Relaxed structures from a DFT study of interstitial H near the interface of amorphous SiO2 on amorphous InGaZnO4 (model 2)

They can include metastable forms and reference structures, such as a clean host or a free molecule. Learned potentials proposed many of the starting structures, and made any amorphous part.

A periodic cell (Ga20HIn20O150Si35Zn20, charge +1), relaxed in r2SCAN:
246
Lattice="11 0 0 0 11 0 0 0 26.7144" pbc="T T T"
In 8.406 5.786 0.087
In 10.993 9.037 0.063
Zn 9.032 1.168 0.238
O 6.994 1.457 0.169
O 3.529 9.053 0.159
O 7.255 3.954 0.545
Zn 10.742 3.522 0.61
O 6.714 6.904 0.749
Zn 5.885 0.163 0.941
O 6.79 9.478 0.911
O 9.743 10.552 1
Ga 2.546 10.518 1.101
Zn 2.663 7.564 1.236
O 9.733 7.816 1.3
Zn 2.372 2.549 1.717
O 3.951 6.238 1.697
O 4.231 0.061 1.787
O 9.563 2.422 1.816
O 1.445 9.177 1.819
O 1.036 4.078 2.018
O 9.082 5.334 2.105
O 1.625 0.851 2.16
In 8.488 9.236 2.261
Zn 10.571 0.724 2.445
Zn 10.705 6.57 2.357
In 7.896 3.445 2.584
In 5.717 6.661 2.587
O 3.507 3.31 3.017
O 1.479 6.836 2.965
In 2.821 5.238 3.177
O 6.61 2.019 3.387
Ga 4.564 10.267 3.447
O 7.46 7.649 3.457
O 6.75 5.074 3.649
Ga 1.636 8.596 3.639
O 8.942 10.819 3.551
O 3.542 8.755 3.713
In 0.041 3.597 3.771
Ga 8.488 5.995 3.835
O 6.358 10.197 3.777
Zn 4.823 2.393 4.033
Zn 1.92 0.822 4.234
O 0.174 1.639 4.279
Ga 7.373 0.669 4.419
O 9.144 4.073 4.418
O 4.426 6.244 4.425
O 10.051 6.759 4.44
O 3.849 0.624 4.486
O 0.925 10.012 4.629
O 1.523 4.636 5.09
Zn 6.882 8.683 5.11
Zn 10.092 0.102 5.156
Ga 5.732 5.152 5.327
Ga 3.717 7.7 5.457
O 4.583 3.637 5.641
O 1.8 7.783 5.567
O 8.621 1.337 5.669
O 5.019 9.003 5.976
Ga 2.758 3.624 6.124
In 0.249 6.336 6.102
O 6.648 6.743 6.128
O 8.281 9.58 6.123
O 6.148 0.981 6.248
O 2.389 1.803 6.342
In 9.012 3.239 6.416
O 7.045 4.241 6.416
In 4.297 0.047 6.486
Ga 1.093 9.477 6.471
O 10.979 10.961 6.94
O 3.983 6.657 7.049
O 9.56 5.301 7.133
Zn 6.086 2.73 7.221
Zn 7.823 0.381 7.283
Ga 7.749 5.813 7.311
O 2.682 9.908 7.295
Ga 0.881 1.471 7.417
O 10.834 2.975 7.472
Zn 5.564 7.755 7.49
O 10.861 8.322 7.45
Ga 9.046 8.852 7.587
O 2.776 4.096 7.904
O 7.959 2.264 8.165
O 1.065 6.107 8.18
Ga 2.955 5.933 8.358
O 8.208 7.404 8.365
O 4.442 0.63 8.576
Zn 10.991 4.522 8.629
Zn 3.345 2.419 8.743
O 8.341 10.126 8.802
O 5.311 3.123 9.014
O 1.676 1.43 9.101
O 7.198 5.242 9.06
O 5.396 8.728 9.065
Ga 0.648 7.816 9.224
In 3.534 9.726 9.196
O 2.565 7.759 9.568
Ga 8.625 2.708 9.8
Ga 8.721 6.176 9.815
Ga 5.665 4.713 9.912
O 4.085 5.689 9.861
O 0.456 9.57 10.039
Zn 9.784 10.565 10.05
In 5.544 1.36 10.22
O 9.956 1.497 10.184
O 9.508 4.381 10.15
O 10.331 7.054 10.25
In 7.024 8.928 10.301
Ga 0.667 2.009 10.498
O 1.081 3.822 10.812
O 3.692 2.448 10.973
O 7.38 2.158 11.098
Ga 3.669 7.101 11.137
O 3.433 10.617 11.077
O 7.866 7.102 11.18
O 6.081 10.638 11.258
H 3.239 1.677 11.377
O 8.695 9.723 11.552
Ga 2.736 3.973 11.651
O 5.885 4.73 11.744
In 1.521 10.088 11.74
Zn 10.585 4.693 11.901
O 5.285 7.879 11.86
O 1.037 1.151 12.072
O 2.994 5.7 12.267
In 9.648 7.939 12.259
O 2.687 8.269 12.298
In 7.553 0.338 12.524
Zn 6.954 3.401 12.663
In 6.675 6.416 12.778
In 4.365 9.661 12.761
O 10.785 6.305 12.86
Zn 1.461 7.053 13.22
O 0.296 9.08 13.309
O 2.642 3.397 13.393
O 6.188 1.882 13.496
O 8.102 4.753 13.504
O 10.36 3.485 13.594
O 9.014 0.734 13.817
O 8.158 7.585 13.831
O 2.454 10.494 13.801
In 0.954 2.116 13.891
O 5.676 10.514 14.119
In 3.474 5.061 14.293
O 5.284 6.219 14.41
Si 1.148 9.864 14.491
Si 9.189 4.12 14.566
Si 5.631 1.018 14.758
O 0.185 0.092 14.989
Si 9.537 0.004 15.13
O 2.18 6.498 15.095
O 4.16 1.507 15.236
O 8.965 9.518 15.313
O 8.311 3.044 15.408
Si 8.172 8.123 15.358
O 4.033 8.244 15.599
O 1.665 2.511 15.716
O 9.86 5.039 15.741
Si 5.306 7.241 15.708
O 6.604 8.16 15.797
O 1.439 8.913 15.753
O 6.618 1.166 16.045
Si 3.182 2.405 16.147
Si 2.533 7.771 16.063
O 3.913 3.97 16.157
O 9.208 0.813 16.477
Si 8.005 1.885 16.489
O 8.884 7.259 16.501
O 5.096 6.225 16.95
Si 9.409 5.854 17.079
Si 4.666 4.747 17.438
O 2.571 7.529 17.64
O 3.171 1.937 17.674
O 5.934 3.897 17.873
O 8.239 5.09 17.895
O 8.002 2.449 17.997
O 10.569 6.177 18.157
O 0.755 0.778 18.412
Si 7.42 3.852 18.526
O 3.634 4.834 18.647
Si 2.023 1.766 18.798
Si 2.587 7.922 19.214
O 1.405 3.184 19.26
O 9.872 9.774 19.263
O 3.006 9.457 19.477
Si 10.861 0.05 19.572
Si 10.861 6.55 19.719
O 1.136 7.535 19.78
O 2.899 1.083 19.979
O 3.657 7.038 20.02
O 7.394 3.882 20.134
Si 3.802 5.445 20.152
O 9.933 1.137 20.359
O 9.691 7.425 20.439
O 0.131 5.147 20.504
Si 2.566 10.608 20.543
Si 9.293 8.989 20.612
O 0.968 10.507 20.637
Si 1.262 3.989 20.661
O 5.267 5.224 20.715
O 2.66 4.732 21.034
O 7.701 9.051 20.972
Si 6.505 4.449 21.373
Si 9.399 0.592 21.802
O 0.989 2.866 21.792
O 9.826 9.979 21.843
O 7.776 0.543 21.9
O 3.194 10.494 21.998
Si 7.243 10.018 22.227
O 5.885 3.245 22.253
O 7.341 5.482 22.258
O 5.651 9.884 22.322
O 10.044 1.517 22.954
Si 4.408 10.619 23.033
Si 0.466 2.268 23.189
O 4.886 1.112 23.404
O 9.616 4.986 23.41
O 8.819 7.407 23.375
Si 8.259 5.883 23.524
Si 5.32 2.641 23.621
O 7.84 9.736 23.719
O 1.391 1.223 24.038
O 3.966 3.379 24.191
O 0.476 3.484 24.24
O 0.936 6.015 24.289
Si 8.871 8.671 24.387
O 3.897 9.926 24.391
Si 10.777 4.899 24.503
O 6.471 2.832 24.762
O 3.21 7.359 24.815
O 10.308 9.181 24.844
O 7.553 5.639 24.929
Si 2.051 6.382 25.401
Si 4.002 8.664 25.38
O 5.582 8.317 25.459
Si 1.215 1.274 25.662
Si 3.472 3.536 25.72
O 8.165 8.185 25.8
O 2.753 4.967 25.924
O 10.236 4.915 26.057
O 10.797 1.839 26.213
O 2.393 2.368 26.264
O 1.536 10.812 26.269
Si 6.377 2.918 26.38
Si 6.74 8.247 26.55
O 1.298 7.152 26.609
O 4.77 3.191 26.681

A periodic cell (Ga20HIn20O150Si35Zn20, charge -1), relaxed in r2SCAN:
246
Lattice="11 0 0 0 11 0 0 0 26.7144" pbc="T T T"
In 8.404 5.837 0.141
In 0.027 8.986 0.086
O 3.503 9.012 0.148
Zn 9.042 1.091 0.232
O 7.03 1.451 0.161
O 7.234 3.967 0.536
Zn 10.7 3.483 0.601
O 6.695 6.975 0.773
O 6.821 9.561 0.959
O 9.771 10.481 1.008
Ga 2.581 10.477 1.12
Zn 2.674 7.514 1.25
O 9.723 7.719 1.264
Zn 6.071 0.345 1.391
Zn 2.341 2.487 1.71
O 3.949 6.176 1.698
O 9.533 2.361 1.788
O 1.463 9.123 1.827
O 4.263 10.968 1.834
O 1.004 3.998 2.003
O 9.066 5.266 2.108
O 1.641 0.788 2.167
In 8.489 9.135 2.276
Zn 10.561 0.644 2.449
Zn 10.681 6.488 2.385
In 7.852 3.355 2.552
In 5.699 6.597 2.611
O 3.578 3.265 2.883
O 1.471 6.762 2.923
O 6.565 1.772 3.186
In 2.806 5.154 3.174
O 7.464 7.538 3.467
Ga 4.535 10.134 3.483
O 8.899 10.727 3.536
O 6.707 4.957 3.618
Ga 1.648 8.489 3.657
O 3.545 8.616 3.719
In 10.993 3.496 3.751
O 6.337 10.072 3.787
Ga 8.462 5.877 3.856
Zn 4.787 2.253 3.954
O 0.098 1.523 4.209
Zn 1.878 0.722 4.285
O 9.079 3.97 4.378
O 10.049 6.642 4.423
O 3.85 0.514 4.499
Ga 7.324 0.553 4.466
O 4.384 6.138 4.453
O 0.917 9.899 4.624
O 1.511 4.515 4.981
Zn 6.884 8.566 5.151
Zn 10.03 10.971 5.155
Ga 5.687 5.02 5.316
O 4.54 3.49 5.519
Ga 3.718 7.583 5.535
O 8.604 1.276 5.638
O 1.802 7.659 5.566
Ga 2.717 3.442 5.99
O 5.016 8.897 5.996
In 0.199 6.252 6.133
O 6.604 6.646 6.078
O 8.319 9.5 6.073
O 6.171 0.886 6.203
O 2.247 1.655 6.173
In 8.986 3.172 6.413
O 6.98 4.135 6.407
Ga 1.091 9.396 6.477
In 4.314 10.957 6.508
O 10.95 10.871 6.904
O 9.487 5.21 7.066
O 4.011 6.575 7.155
Zn 7.851 0.338 7.327
Zn 6.104 2.601 7.299
Ga 7.686 5.73 7.288
O 2.69 9.792 7.275
Ga 0.817 1.405 7.385
O 10.841 2.951 7.389
O 10.868 8.251 7.447
Zn 5.615 7.686 7.572
Ga 9.044 8.819 7.598
O 2.74 3.921 7.732
O 7.99 2.226 8.142
O 1.021 5.971 8.128
Ga 2.874 5.706 8.285
O 8.223 7.323 8.255
O 4.386 0.627 8.527
Zn 10.934 4.416 8.694
Zn 3.275 2.389 8.798
O 8.405 10.108 8.776
O 1.598 1.317 9.043
O 5.376 3.07 9.02
O 6.985 5.36 9.034
O 5.54 8.894 8.992
Ga 0.608 7.785 9.229
In 3.582 9.669 9.182
O 2.48 7.732 9.523
Ga 8.557 2.663 9.83
Ga 8.626 6.177 9.771
Ga 5.519 4.681 9.931
O 3.691 5.236 9.898
O 9.951 1.514 10.144
O 9.381 4.384 10.088
Zn 9.753 10.583 10.1
O 10.306 6.954 10.187
O 0.373 9.484 10.158
In 5.232 1.413 10.407
Ga 0.699 1.97 10.487
In 6.887 8.969 10.577
O 0.986 3.821 10.71
H 4.958 7.254 10.668
O 3.51 2.504 10.785
Ga 3.49 7.054 11.048
O 3.5 10.552 11.046
O 7.334 2.216 11.142
O 7.896 7.111 11.171
O 6.051 10.802 11.317
Ga 2.773 4.04 11.417
O 8.67 9.787 11.606
In 1.592 10.108 11.73
Zn 10.599 4.769 11.815
O 5.827 4.853 11.752
O 0.887 1.09 12.077
O 2.808 5.761 12.236
In 9.675 7.99 12.2
O 2.804 8.307 12.335
O 5.92 8.387 12.454
In 7.515 0.439 12.589
Zn 6.945 3.516 12.601
O 10.809 6.365 12.794
In 6.736 6.507 12.837
In 4.42 9.736 12.873
O 2.685 3.44 13.243
Zn 1.468 7.127 13.218
O 0.361 9.097 13.325
O 8.107 4.809 13.504
O 6.193 2.08 13.577
O 10.403 3.587 13.575
In 1.027 2.214 13.779
O 2.486 10.566 13.815
O 9.006 0.835 13.852
O 8.37 7.521 13.895
In 3.456 5.088 14.172
O 5.723 10.703 14.205
O 5.268 6.194 14.418
Si 9.23 4.21 14.539
Si 1.176 9.925 14.494
Si 5.652 1.196 14.816
O 0.194 0.127 15.004
Si 9.55 0.076 15.137
O 2.209 6.539 15.088
O 4.153 1.616 15.275
O 8.943 9.604 15.312
O 8.411 3.134 15.44
Si 8.244 8.162 15.356
O 1.653 2.638 15.643
O 4.075 8.283 15.598
O 9.858 5.174 15.719
Si 5.331 7.253 15.674
O 6.656 8.133 15.735
O 1.497 8.98 15.765
Si 2.569 7.81 16.04
O 6.616 1.361 16.124
Si 3.15 2.523 16.129
O 3.891 4.068 16.16
O 9.213 0.866 16.504
Si 8.058 1.989 16.508
O 8.943 7.402 16.597
O 5.129 6.292 16.972
Si 9.422 5.948 17.077
Si 4.679 4.813 17.422
O 2.592 7.555 17.626
O 3.107 2.034 17.654
O 5.946 3.955 17.867
O 8.23 5.203 17.893
O 8.078 2.563 18.021
O 10.594 6.181 18.177
O 0.732 0.831 18.41
Si 7.434 3.947 18.517
O 3.667 4.876 18.661
Si 1.995 1.826 18.789
Si 2.598 7.955 19.19
O 1.373 3.23 19.288
O 9.87 9.81 19.265
O 3.008 9.495 19.451
Si 10.854 0.089 19.567
Si 10.878 6.582 19.724
O 1.149 7.574 19.775
O 2.891 1.127 19.95
O 3.658 7.081 20.026
O 7.392 3.974 20.131
Si 3.809 5.488 20.161
O 9.927 1.169 20.366
O 9.707 7.459 20.446
O 0.139 5.198 20.547
Si 2.572 10.648 20.512
Si 9.303 9.019 20.612
O 0.974 10.547 20.623
Si 1.261 4.031 20.689
O 5.255 5.278 20.778
O 2.666 4.769 21.04
O 7.713 9.069 20.982
Si 6.502 4.482 21.39
Si 9.395 0.616 21.803
O 0.993 2.903 21.819
O 9.838 10.009 21.841
O 7.772 0.558 21.897
O 3.224 10.53 21.956
O 5.897 3.243 22.237
Si 7.254 10.03 22.241
O 7.332 5.49 22.309
O 5.665 9.866 22.341
O 10.037 1.54 22.956
Si 4.412 10.612 23.027
Si 0.464 2.278 23.206
O 4.912 1.099 23.398
O 9.623 5.015 23.431
O 8.799 7.431 23.402
Si 5.342 2.632 23.612
Si 8.26 5.902 23.566
O 7.875 9.776 23.724
O 1.386 1.214 24.029
O 3.982 3.36 24.176
O 0.458 3.479 24.268
O 0.963 5.994 24.285
Si 8.873 8.693 24.419
O 3.855 9.901 24.355
Si 10.781 4.906 24.529
O 6.501 2.827 24.742
O 3.256 7.329 24.806
O 10.327 9.162 24.863
O 7.569 5.665 24.974
Si 2.089 6.359 25.391
Si 4.005 8.664 25.378
O 5.597 8.393 25.473
Si 1.225 1.24 25.662
Si 3.489 3.502 25.712
O 8.149 8.25 25.826
O 2.782 4.941 25.908
O 10.234 4.922 26.074
O 10.799 1.792 26.202
O 2.397 2.345 26.24
O 1.566 10.788 26.271
Si 6.402 2.897 26.367
O 1.326 7.126 26.59
Si 6.73 8.34 26.598
O 4.789 3.145 26.651

A periodic cell (Ga20HIn20O150Si35Zn20, charge -1), relaxed in r2SCAN:
246
Lattice="11 0 0 0 11 0 0 0 26.7144" pbc="T T T"
O 6.96 1.442 0.143
In 8.353 5.782 0.105
In 10.977 9.038 0.098
O 3.511 9.063 0.16
Zn 8.997 1.16 0.252
O 7.222 3.94 0.523
Zn 10.684 3.529 0.636
O 6.662 6.911 0.746
O 6.793 9.495 0.917
Zn 5.896 0.188 1.036
O 9.727 10.553 1.01
Ga 2.532 10.529 1.124
Zn 2.648 7.566 1.247
O 9.71 7.826 1.325
Zn 2.312 2.556 1.745
O 3.941 6.24 1.682
O 4.217 0.051 1.812
O 9.491 2.414 1.783
O 1.43 9.181 1.816
O 0.975 4.068 2.033
O 9.036 5.327 2.1
O 1.614 0.85 2.172
In 8.468 9.245 2.301
Zn 10.668 6.563 2.387
Zn 10.543 0.742 2.458
In 7.856 3.437 2.603
In 5.691 6.66 2.612
O 3.539 3.343 2.916
O 1.472 6.837 2.912
In 2.816 5.245 3.187
O 6.572 1.994 3.377
O 7.448 7.637 3.453
Ga 4.554 10.262 3.479
O 8.897 10.859 3.544
Ga 1.623 8.579 3.641
O 6.72 5.06 3.653
O 3.532 8.75 3.7
In 0.014 3.615 3.823
O 6.356 10.204 3.771
Ga 8.46 5.974 3.859
Zn 4.777 2.398 4.021
O 0.113 1.633 4.223
Zn 1.895 0.845 4.3
O 9.095 4.07 4.421
O 4.417 6.259 4.409
O 10.052 6.725 4.415
O 3.863 0.62 4.516
Ga 7.334 0.693 4.489
O 0.911 10.013 4.598
O 1.502 4.67 5.043
Zn 10.042 0.077 5.146
Zn 6.886 8.676 5.113
Ga 5.69 5.118 5.346
O 4.497 3.66 5.546
Ga 3.705 7.711 5.457
O 1.784 7.759 5.515
O 8.631 1.381 5.697
O 5.047 8.992 5.958
O 8.344 9.559 6.036
Ga 2.708 3.642 6.097
In 0.217 6.322 6.138
O 6.639 6.718 6.091
O 2.27 1.837 6.172
O 6.198 0.976 6.28
Ga 1.089 9.481 6.438
In 4.347 0.033 6.516
In 9.009 3.292 6.48
O 6.974 4.196 6.46
O 10.959 10.955 6.893
O 3.983 6.644 7.01
O 9.489 5.357 7.086
O 2.719 9.828 7.197
Zn 7.906 0.445 7.344
Ga 7.697 5.814 7.318
Ga 0.821 1.503 7.354
Zn 6.195 2.66 7.434
O 10.912 3.099 7.377
O 10.881 8.299 7.393
Zn 5.568 7.715 7.485
Ga 9.08 8.85 7.525
O 2.788 4.125 7.859
O 1.067 6.075 8.161
O 8.066 2.299 8.258
Ga 2.983 5.96 8.37
O 8.185 7.46 8.354
O 4.458 0.534 8.587
Zn 3.373 2.473 8.704
O 8.465 10.159 8.731
Zn 0.158 4.426 8.82
O 1.757 1.308 8.894
O 7.155 5.304 9.05
O 5.323 3.032 9.108
O 5.415 8.637 9.08
In 3.532 9.633 9.13
Ga 0.693 7.788 9.184
O 2.602 7.69 9.507
O 4.161 5.717 9.831
Ga 8.736 6.163 9.784
O 10.267 1.527 9.926
Ga 8.802 2.633 9.924
Ga 5.677 4.638 9.933
O 0.632 9.561 9.925
Zn 9.983 10.62 9.947
O 9.487 4.416 10.143
O 10.346 7.078 10.186
In 7.167 8.928 10.159
Ga 1.046 1.942 10.464
In 4.94 1.198 10.574
O 3.131 2.482 10.686
O 0.962 3.875 10.738
O 3.523 10.522 11.046
Ga 3.775 7.052 11.179
O 7.936 7.133 11.155
O 6.206 10.477 11.213
O 8.904 9.714 11.409
O 7.937 2.167 11.481
Ga 2.648 3.955 11.599
O 5.974 4.755 11.743
In 1.585 10.016 11.726
H 5.521 2.091 11.919
Zn 10.514 4.628 11.934
O 5.321 7.839 12.002
O 0.922 1.021 12.064
In 9.783 7.919 12.202
O 3.162 5.595 12.285
O 2.701 8.189 12.263
In 7.729 0.257 12.354
Zn 6.939 3.33 12.67
O 10.912 6.276 12.803
In 6.819 6.401 12.761
In 4.486 9.673 12.772
Zn 1.682 6.742 13.246
O 0.275 9.136 13.229
O 2.609 3.32 13.339
O 8.198 4.745 13.509
O 10.424 3.438 13.609
O 5.691 0.186 13.757
O 8.284 7.607 13.807
O 2.499 10.417 13.798
O 8.931 0.589 13.918
In 1.007 2.037 13.858
O 5.622 2.955 14.104
In 4.017 4.632 14.107
O 5.485 6.131 14.413
Si 1.165 9.775 14.446
Si 9.263 4.09 14.562
Si 5.483 1.459 14.772
O 2.471 6.273 15.041
O 0.22 10.987 15.055
Si 9.567 10.911 15.199
O 3.996 1.417 15.424
O 8.416 3.013 15.43
Si 8.221 8.072 15.351
O 4.105 8.211 15.504
O 9.098 9.402 15.472
Si 5.369 7.198 15.647
O 1.458 8.682 15.592
O 1.55 2.498 15.749
O 6.626 8.196 15.693
O 9.927 5.005 15.761
Si 2.626 7.613 15.933
O 6.573 1.289 15.982
Si 3.046 2.428 16.234
O 3.854 3.942 16.215
O 9.163 0.739 16.523
Si 8.004 1.861 16.47
O 8.755 7.127 16.526
O 5.135 6.216 16.926
Si 9.406 5.777 17.086
Si 4.648 4.755 17.425
O 2.642 7.518 17.551
O 3.063 2.016 17.778
O 5.908 3.902 17.895
O 8.286 4.984 17.939
O 7.95 2.381 18.005
O 10.543 6.176 18.17
O 0.669 0.831 18.453
Si 7.391 3.789 18.532
O 3.63 4.876 18.653
Si 1.922 1.816 18.876
Si 2.596 7.946 19.106
O 1.313 3.237 19.334
O 9.771 9.825 19.285
O 2.983 9.495 19.39
Si 10.798 0.064 19.593
Si 10.86 6.601 19.703
O 1.131 7.588 19.672
O 3.632 7.089 19.996
O 2.783 1.106 20.057
O 7.34 3.83 20.147
Si 3.797 5.499 20.144
O 9.92 1.162 20.423
O 9.703 7.474 20.452
Si 2.513 10.579 20.512
O 0.141 5.244 20.563
Si 9.259 9.018 20.64
O 0.916 10.435 20.601
Si 1.244 4.065 20.719
O 5.263 5.289 20.72
O 2.668 4.779 21.047
O 7.673 9.058 21.021
Si 6.469 4.451 21.367
Si 9.376 0.612 21.854
O 0.961 2.95 21.857
O 9.8 10 21.878
O 7.753 0.556 21.953
O 3.166 10.407 21.955
O 5.803 3.271 22.246
O 7.344 5.454 22.253
Si 7.221 10.027 22.275
O 5.632 9.892 22.358
O 10.02 1.549 22.997
Si 4.35 10.61 23.015
Si 0.443 2.305 23.235
O 4.782 1.127 23.341
O 9.613 4.995 23.424
O 8.782 7.404 23.382
Si 8.241 5.872 23.53
Si 5.248 2.642 23.607
O 7.827 9.738 23.758
O 1.369 1.24 24.051
O 3.909 3.387 24.193
O 0.456 3.502 24.303
O 0.927 6.027 24.292
Si 8.852 8.655 24.413
O 3.848 9.933 24.383
Si 10.761 4.924 24.536
O 6.413 2.799 24.737
O 3.212 7.363 24.815
O 7.525 5.618 24.925
O 10.292 9.155 24.865
Si 2.044 6.398 25.406
Si 3.984 8.681 25.387
O 5.572 8.363 25.457
Si 1.19 1.28 25.683
Si 3.437 3.541 25.733
O 8.14 8.159 25.813
O 2.733 4.98 25.931
O 10.207 4.949 26.078
O 10.768 1.837 26.219
O 2.359 2.38 26.27
O 1.526 10.82 26.277
Si 6.345 2.902 26.364
O 1.287 7.175 26.599
Si 6.715 8.264 26.567
O 4.744 3.189 26.665

A periodic cell (Ga20HIn20O150Si35Zn20, charge -1), relaxed in r2SCAN:
246
Lattice="11 0 0 0 11 0 0 0 26.7144" pbc="T T T"
In 8.387 5.76 0.069
In 0.001 9.044 0.078
Zn 9.025 1.161 0.234
O 6.983 1.428 0.152
O 3.531 9.062 0.153
O 7.25 3.93 0.51
Zn 10.725 3.518 0.619
O 6.702 6.896 0.723
O 6.822 9.48 0.9
Zn 5.918 0.166 1.039
O 9.753 10.557 0.995
Ga 2.551 10.53 1.119
Zn 2.666 7.572 1.244
O 9.744 7.833 1.31
Zn 2.35 2.556 1.738
O 3.964 6.247 1.671
O 4.233 0.052 1.811
O 9.529 2.412 1.771
O 1.441 9.185 1.811
O 1.015 4.076 2.017
O 9.072 5.333 2.068
O 1.628 0.856 2.164
In 8.501 9.248 2.282
Zn 10.707 6.563 2.353
Zn 10.564 0.747 2.457
In 7.894 3.442 2.584
In 5.723 6.671 2.581
O 3.558 3.346 2.932
O 1.497 6.843 2.922
In 2.847 5.255 3.183
O 6.598 2.011 3.36
O 7.473 7.652 3.44
Ga 4.564 10.272 3.49
O 8.935 10.856 3.535
O 6.752 5.08 3.624
Ga 1.617 8.597 3.639
O 3.525 8.766 3.684
O 6.375 10.215 3.733
In 0.066 3.635 3.813
Ga 8.494 5.99 3.823
Zn 4.813 2.412 4.021
O 0.156 1.657 4.241
Zn 1.913 0.849 4.291
O 9.139 4.08 4.384
O 4.442 6.277 4.389
O 10.08 6.74 4.392
O 3.862 0.645 4.503
Ga 7.358 0.693 4.453
O 0.911 10.032 4.609
O 1.551 4.663 5.063
Zn 6.897 8.698 5.105
Zn 10.069 0.104 5.16
Ga 5.725 5.165 5.321
Ga 3.717 7.739 5.427
O 1.789 7.794 5.524
O 4.551 3.672 5.578
O 8.64 1.386 5.66
O 5.03 9.044 5.914
O 8.345 9.588 6.048
Ga 2.758 3.643 6.137
In 0.231 6.359 6.13
O 6.644 6.767 6.095
O 6.191 0.986 6.226
O 2.34 1.83 6.26
In 9.044 3.295 6.432
O 7.032 4.253 6.381
In 4.322 0.093 6.525
Ga 1.091 9.508 6.457
O 10.99 0.002 6.923
O 9.54 5.351 7.049
O 3.985 6.691 6.983
O 2.7 9.905 7.24
Zn 7.88 0.45 7.313
Zn 6.157 2.722 7.264
Ga 7.746 5.841 7.289
Ga 0.883 1.52 7.412
O 10.899 3.069 7.435
O 10.871 8.345 7.416
Zn 5.562 7.779 7.469
Ga 9.046 8.876 7.559
O 2.785 4.141 7.897
O 8.042 2.33 8.138
O 1.066 6.117 8.167
Ga 2.974 5.997 8.329
O 8.213 7.435 8.33
O 4.397 0.676 8.582
O 8.383 10.172 8.747
Zn 0.137 4.473 8.785
Zn 3.331 2.537 8.887
O 5.379 3.104 8.975
O 7.224 5.268 9.013
O 5.45 8.869 8.958
O 1.647 1.46 9.087
Ga 0.667 7.851 9.208
In 3.532 9.755 9.168
O 2.581 7.779 9.493
O 4.227 5.836 9.713
Ga 8.555 2.767 9.84
Ga 8.726 6.208 9.8
Ga 5.678 4.691 9.864
O 0.526 9.62 9.989
Zn 9.835 10.583 9.998
O 9.897 1.532 10.204
O 9.481 4.425 10.16
O 10.345 7.102 10.218
In 6.99 8.973 10.33
In 5.28 1.381 10.438
Ga 0.647 1.982 10.518
O 0.993 3.833 10.726
O 3.689 2.687 10.867
O 7.289 2.229 11.098
Ga 3.728 7.097 11.075
O 3.49 10.62 11.052
O 7.922 7.165 11.173
O 6.115 10.674 11.328
O 8.738 9.769 11.486
O 5.995 4.839 11.648
Ga 2.655 3.921 11.652
O 5.339 7.937 11.711
In 1.568 10.116 11.738
Zn 10.539 4.676 11.934
O 0.902 1.109 12.094
O 3.039 5.684 12.153
O 2.718 8.252 12.239
In 9.69 7.975 12.255
In 7.735 0.506 12.358
In 4.403 9.636 12.729
O 10.82 6.315 12.835
In 6.717 6.476 12.757
Zn 6.57 3.472 12.876
Zn 1.582 6.899 13.148
O 0.269 9.121 13.244
O 2.308 3.553 13.399
O 6.245 1.69 13.483
O 10.214 3.454 13.569
O 7.975 4.786 13.584
O 9.073 0.694 13.833
O 8.173 7.67 13.845
O 2.447 10.442 13.791
In 0.857 2.125 13.896
H 5.181 3.977 13.967
In 3.726 4.975 14.17
O 5.278 6.621 14.281
O 5.5 10.384 14.27
Si 1.136 9.812 14.465
Si 9.074 4.092 14.566
Si 5.597 0.91 14.768
O 2.385 6.449 15.006
O 0.21 0.028 15.055
O 4.174 1.577 15.204
Si 9.569 10.988 15.164
O 8.188 3.013 15.402
Si 8.184 8.142 15.393
O 9.001 9.518 15.426
O 1.612 2.373 15.737
Si 5.313 7.372 15.713
O 1.396 8.779 15.676
O 9.816 4.94 15.764
O 4.029 8.354 15.808
O 6.654 8.214 15.94
Si 2.549 7.708 16.03
O 6.593 1.061 16.062
Si 3.139 2.385 16.135
O 3.75 3.964 16.232
O 9.218 0.848 16.482
Si 7.949 1.84 16.48
O 8.916 7.212 16.478
O 5.093 6.18 16.82
Si 9.378 5.8 17.068
Si 4.609 4.753 17.39
O 2.459 7.419 17.617
O 3.166 1.856 17.658
O 5.872 3.885 17.833
O 8.186 5.074 17.894
O 7.932 2.42 17.991
O 10.527 6.105 18.171
O 0.737 0.752 18.422
Si 7.348 3.832 18.487
O 3.654 4.883 18.665
Si 2.024 1.73 18.777
O 1.426 3.159 19.25
Si 2.523 7.886 19.162
O 9.859 9.744 19.274
O 2.925 9.435 19.393
Si 10.846 0.024 19.573
Si 10.828 6.505 19.716
O 1.087 7.507 19.785
O 2.882 1.048 19.979
O 3.607 7.067 20.026
O 7.312 3.87 20.102
Si 3.792 5.479 20.162
O 9.914 1.108 20.361
O 9.661 7.386 20.446
O 0.122 5.108 20.511
Si 2.544 10.562 20.506
Si 1.273 3.965 20.647
Si 9.284 8.956 20.618
O 0.947 10.486 20.65
O 5.244 5.293 20.779
O 2.656 4.731 21.031
O 7.693 9.031 20.985
Si 6.479 4.457 21.361
Si 9.399 0.567 21.808
O 1.003 2.835 21.776
O 7.776 0.524 21.92
O 9.816 9.951 21.852
O 3.206 10.401 21.944
O 5.859 3.255 22.244
O 7.375 5.456 22.229
Si 7.248 9.997 22.244
O 5.66 9.861 22.343
O 10.054 1.499 22.949
Si 4.389 10.593 23.005
Si 0.478 2.252 23.179
O 4.832 1.107 23.332
O 9.643 4.981 23.392
O 8.828 7.393 23.365
Si 8.277 5.863 23.503
Si 5.292 2.624 23.599
O 7.851 9.716 23.732
O 1.398 1.208 24.032
O 3.949 3.367 24.182
O 0.496 3.479 24.216
O 0.957 6.008 24.283
Si 8.885 8.648 24.39
O 3.878 9.922 24.373
Si 10.797 4.891 24.494
O 6.448 2.779 24.738
O 3.231 7.356 24.816
O 10.32 9.157 24.847
O 7.557 5.607 24.897
Si 2.067 6.383 25.401
Si 4.007 8.673 25.381
O 5.594 8.349 25.451
Si 1.214 1.27 25.66
Si 3.467 3.526 25.717
O 8.173 8.148 25.791
O 2.764 4.965 25.918
O 10.239 4.906 26.038
O 10.792 1.839 26.187
O 2.384 2.369 26.252
O 1.544 10.815 26.272
Si 6.37 2.884 26.362
Si 6.75 8.251 26.547
O 1.308 7.157 26.598
O 4.768 3.174 26.661
